Relaxed structures: Fm-3m LiF(100) on P-43m Cu3VSe4(100)

8 cells of LiF(100) on 2 of Cu3VSe4(100), with [010] along [011]; the film is strained by −1.1% and −1.1% in the plane and +1.0% along its normal. The learned potential PET-MAD placed the film on the substrate, for up to three pairs of terminations. DFT then relaxed up to 6 Å on each side of the interface, with the rest of the substrate held and the rest of the film rigid, and the same atoms of each slab alone.

The interface (24 Cu, 72 F, 72 Li, 32 Se and 8 V atoms), relaxed in r2SCAN+rVV10:
208
Lattice="5.5464 5.5464 0 -5.5464 5.5464 0 0 0 53.76" pbc="T T F"
Cu 2.764 2.769 7.04
Se -1.466 4.08 8.133
Se 1.457 7.002 8.13
Se 1.376 1.379 8.187
Se -1.387 9.703 8.187
Cu -0.022 2.81 9.524
Cu -2.738 5.523 9.521
Cu 2.727 5.563 9.522
Cu 0.015 8.27 9.521
V 2.77 8.315 9.496
V 2.768 2.768 9.582
Se 1.412 4.126 10.898
Se -1.422 6.956 10.898
Se 4.125 6.958 10.877
Se 1.412 9.669 10.876
Cu -2.773 2.773 12.304
Cu 2.773 2.773 12.304
Se 1.415 1.415 13.72
Se -1.415 4.131 13.72
Se 4.131 4.131 13.72
Se 1.415 6.962 13.72
V -2.773 2.773 15.078
Cu 0 2.773 15.078
V 2.773 2.773 15.078
Cu -2.773 5.546 15.078
Cu 2.773 5.546 15.078
Cu 0 8.32 15.078
Se -1.415 1.415 16.436
Se -4.131 4.131 16.436
Se 1.415 4.131 16.436
Se -1.415 6.962 16.436
Cu -2.773 2.773 17.851
Cu 2.773 2.773 17.851
Se 1.415 1.415 19.266
Se -1.415 4.131 19.266
Se 4.131 4.131 19.266
Se 1.415 6.962 19.266
V -2.773 2.773 20.624
Cu 0 2.773 20.624
V 2.773 2.773 20.624
Cu -2.773 5.546 20.624
Cu 2.773 5.546 20.624
Cu 0 8.32 20.624
Se -1.415 1.415 21.982
Se -4.131 4.131 21.982
Se 1.415 4.131 21.982
Se -1.415 6.962 21.982
Cu 2.771 2.77 23.402
Cu 2.771 8.318 23.377
Se -1.413 4.131 24.781
Se -4.13 6.958 24.817
Se 1.409 6.953 24.778
Se -1.419 9.67 24.819
V 2.772 8.314 26.109
Cu 0.021 2.817 26.159
Cu 2.719 5.518 26.159
Cu -2.725 5.563 26.161
V -2.776 8.314 26.199
Cu -0.023 8.263 26.161
Se 4.156 6.927 27.462
Se 1.387 9.697 27.466
Se 1.452 4.086 27.564
Se -1.457 6.995 27.565
Cu 2.763 8.302 28.646
F -0.041 2.737 30.644
Li 1.383 4.11 30.586
F -2.788 5.485 30.645
F 2.756 5.535 30.644
Li -4.164 6.908 30.64
Li -1.415 6.906 30.588
F 0.009 8.282 30.644
F 2.756 8.284 30.58
Li -1.414 9.656 30.639
F -0.016 11.056 30.647
Li -1.337 4.188 30.74
F -0.016 5.51 30.664
Li 1.306 6.831 30.736
Li 4.202 6.837 30.694
F -2.79 8.282 30.661
Li 1.31 9.727 30.696
Li -0.004 2.736 32.644
Li -2.79 5.522 32.644
Li 2.756 5.495 32.643
Li -2.791 8.282 32.628
Li -0.031 8.281 32.645
F -1.411 4.114 32.666
F 1.367 4.126 32.66
Li -0.016 5.509 32.661
F -4.181 6.892 32.657
F -1.4 6.893 32.66
F 1.378 6.904 32.666
F 4.135 6.904 32.658
Li 2.755 8.282 32.721
F -1.399 9.673 32.656
F 1.378 9.661 32.658
Li -0.018 11.055 32.661
F -0.018 2.735 34.667
Li -1.4 4.126 34.675
Li 1.371 4.119 34.663
F -2.791 5.507 34.667
F -0.017 5.508 34.668
F 2.757 5.51 34.667
Li -4.174 6.899 34.663
Li -1.408 6.898 34.662
Li 1.364 6.891 34.675
Li 4.146 6.892 34.674
F -2.79 8.282 34.666
F -0.015 8.283 34.667
F 2.757 8.282 34.675
Li -1.408 9.666 34.665
Li 1.365 9.672 34.674
F -0.017 11.055 34.665
Li -0.017 2.735 36.674
F -1.404 4.122 36.674
F 1.37 4.122 36.674
Li -2.79 5.508 36.674
Li -0.017 5.508 36.674
Li 2.756 5.508 36.674
F -4.177 6.895 36.674
F -1.404 6.895 36.674
F 1.37 6.895 36.674
F 4.143 6.895 36.674
Li -2.79 8.281 36.674
Li -0.017 8.281 36.674
Li 2.756 8.281 36.674
F -1.404 9.668 36.674
F 1.369 9.668 36.674
Li -0.017 11.055 36.674
F -0.017 2.735 38.677
Li -1.404 4.122 38.677
Li 1.37 4.122 38.677
F -2.79 5.508 38.677
F -0.017 5.508 38.677
F 2.756 5.508 38.677
Li -4.177 6.895 38.677
Li -1.404 6.895 38.677
Li 1.37 6.895 38.677
Li 4.143 6.895 38.677
F -2.79 8.281 38.677
F -0.017 8.281 38.677
F 2.756 8.281 38.677
Li -1.404 9.668 38.677
Li 1.369 9.668 38.677
F -0.017 11.055 38.677
Li -0.017 2.735 40.68
F -1.404 4.122 40.68
F 1.37 4.122 40.68
Li -2.79 5.508 40.68
Li -0.017 5.508 40.68
Li 2.756 5.508 40.68
F -4.177 6.895 40.68
F -1.404 6.895 40.68
F 1.37 6.895 40.68
F 4.143 6.895 40.68
Li -2.79 8.281 40.68
Li -0.017 8.281 40.68
Li 2.756 8.281 40.68
F -1.404 9.668 40.68
F 1.369 9.668 40.68
Li -0.017 11.055 40.68
F -0.017 2.735 42.683
Li -1.404 4.122 42.683
Li 1.37 4.122 42.683
F -2.79 5.508 42.683
F -0.017 5.508 42.683
F 2.756 5.508 42.683
Li -4.177 6.895 42.683
Li -1.404 6.895 42.683
Li 1.37 6.895 42.683
Li 4.143 6.895 42.683
F -2.79 8.281 42.683
F -0.017 8.281 42.683
F 2.756 8.281 42.683
Li -1.404 9.668 42.683
Li 1.369 9.668 42.683
F -0.017 11.055 42.683
Li -0.014 2.736 44.698
F -1.401 4.121 44.688
F 1.372 4.121 44.688
Li -2.787 5.509 44.698
Li -0.014 5.509 44.698
Li 2.76 5.509 44.698
F -4.174 6.894 44.688
F -1.401 6.894 44.688
F 1.372 6.894 44.688
F 4.146 6.894 44.688
Li -2.787 8.282 44.698
Li -0.014 8.282 44.698
Li 2.76 8.282 44.698
F -1.401 9.668 44.688
F 1.372 9.668 44.688
Li -0.014 11.055 44.698
Li -1.402 4.12 46.646
Li 1.372 4.12 46.646
Li -4.175 6.893 46.646
Li -1.402 6.893 46.646
Li 1.372 6.893 46.646
Li 4.145 6.893 46.646
Li -1.402 9.666 46.646
Li 1.372 9.666 46.646
F -0.012 2.735 46.729
F -2.786 5.508 46.729
F -0.012 5.508 46.729
F 2.761 5.508 46.729
F -2.786 8.281 46.729
F -0.012 8.281 46.729
F 2.761 8.281 46.729
F -0.012 11.054 46.729

The strained slab of Fm-3m LiF(100) alone (72 F and 72 Li atoms), relaxed in r2SCAN+rVV10:
144
Lattice="5.5464 5.5464 0 -5.5464 5.5464 0 0 0 30.24" pbc="T T F"
F -0.016 2.731 7.081
Li -1.402 4.117 7.141
Li 1.371 4.117 7.141
F -2.789 5.505 7.082
F -0.015 5.504 7.081
F 2.757 5.504 7.082
Li -4.176 6.89 7.14
Li -1.402 6.891 7.14
Li 1.371 6.89 7.14
Li 4.144 6.892 7.14
F -2.789 8.277 7.082
F -0.016 8.278 7.081
F 2.758 8.278 7.082
Li -1.402 9.664 7.14
Li 1.371 9.664 7.14
F -0.016 11.051 7.081
Li -0.016 2.731 9.1
F -1.402 4.118 9.11
F 1.371 4.118 9.109
Li -2.79 5.505 9.097
Li -0.017 5.505 9.098
Li 2.757 5.504 9.098
F -4.176 6.891 9.11
F -1.402 6.891 9.109
F 1.371 6.891 9.109
F 4.144 6.891 9.11
Li -2.789 8.278 9.097
Li -0.016 8.277 9.097
Li 2.757 8.278 9.098
F -1.403 9.665 9.109
F 1.371 9.665 9.109
Li -0.017 11.051 9.098
F -0.017 2.732 11.113
Li -1.404 4.119 11.114
Li 1.369 4.118 11.113
F -2.79 5.505 11.113
F -0.017 5.505 11.113
F 2.757 5.505 11.113
Li -4.177 6.891 11.114
Li -1.404 6.892 11.114
Li 1.369 6.891 11.114
Li 4.142 6.891 11.114
F -2.79 8.278 11.113
F -0.017 8.278 11.113
F 2.757 8.278 11.113
Li -1.404 9.664 11.114
Li 1.369 9.665 11.114
F -0.017 11.051 11.113
Li -0.018 2.732 13.119
F -1.404 4.119 13.119
F 1.369 4.119 13.119
Li -2.791 5.505 13.119
Li -0.017 5.505 13.119
Li 2.756 5.505 13.119
F -4.177 6.892 13.119
F -1.404 6.892 13.119
F 1.369 6.892 13.119
F 4.142 6.892 13.119
Li -2.791 8.278 13.119
Li -0.017 8.278 13.119
Li 2.756 8.278 13.119
F -1.404 9.665 13.119
F 1.369 9.665 13.119
Li -0.018 11.052 13.119
F -0.018 2.732 15.122
Li -1.404 4.119 15.122
Li 1.369 4.119 15.122
F -2.791 5.505 15.122
F -0.017 5.505 15.122
F 2.756 5.505 15.122
Li -4.177 6.892 15.122
Li -1.404 6.892 15.122
Li 1.369 6.892 15.122
Li 4.142 6.892 15.122
F -2.791 8.278 15.122
F -0.017 8.278 15.122
F 2.756 8.278 15.122
Li -1.404 9.665 15.122
Li 1.369 9.665 15.122
F -0.018 11.052 15.122
Li -0.018 2.732 17.125
F -1.404 4.119 17.125
F 1.369 4.119 17.125
Li -2.791 5.505 17.125
Li -0.017 5.505 17.125
Li 2.756 5.505 17.125
F -4.177 6.892 17.125
F -1.404 6.892 17.125
F 1.369 6.892 17.125
F 4.142 6.892 17.125
Li -2.791 8.278 17.125
Li -0.017 8.278 17.125
Li 2.756 8.278 17.125
F -1.404 9.665 17.125
F 1.369 9.665 17.125
Li -0.018 11.052 17.125
F -0.018 2.732 19.127
Li -1.404 4.119 19.127
Li 1.369 4.119 19.127
F -2.791 5.505 19.127
F -0.017 5.505 19.127
F 2.756 5.505 19.127
Li -4.177 6.892 19.127
Li -1.404 6.892 19.127
Li 1.369 6.892 19.127
Li 4.142 6.892 19.127
F -2.791 8.278 19.127
F -0.017 8.278 19.127
F 2.756 8.278 19.127
Li -1.404 9.665 19.127
Li 1.369 9.665 19.127
F -0.018 11.052 19.127
Li -0.014 2.733 21.142
F -1.401 4.118 21.133
F 1.372 4.118 21.133
Li -2.787 5.506 21.142
Li -0.014 5.506 21.142
Li 2.759 5.506 21.142
F -4.175 6.891 21.133
F -1.401 6.891 21.133
F 1.372 6.891 21.133
F 4.145 6.891 21.133
Li -2.787 8.279 21.142
Li -0.014 8.279 21.142
Li 2.759 8.279 21.142
F -1.401 9.665 21.133
F 1.372 9.665 21.133
Li -0.014 11.053 21.142
Li -1.402 4.117 23.091
Li 1.371 4.117 23.091
Li -4.175 6.89 23.091
Li -1.402 6.89 23.091
Li 1.371 6.89 23.091
Li 4.144 6.89 23.091
Li -1.402 9.663 23.091
Li 1.371 9.663 23.091
F -0.013 2.732 23.173
F -2.786 5.505 23.173
F -0.013 5.505 23.173
F 2.76 5.505 23.173
F -2.786 8.278 23.173
F -0.013 8.278 23.173
F 2.76 8.278 23.173
F -0.013 11.051 23.173
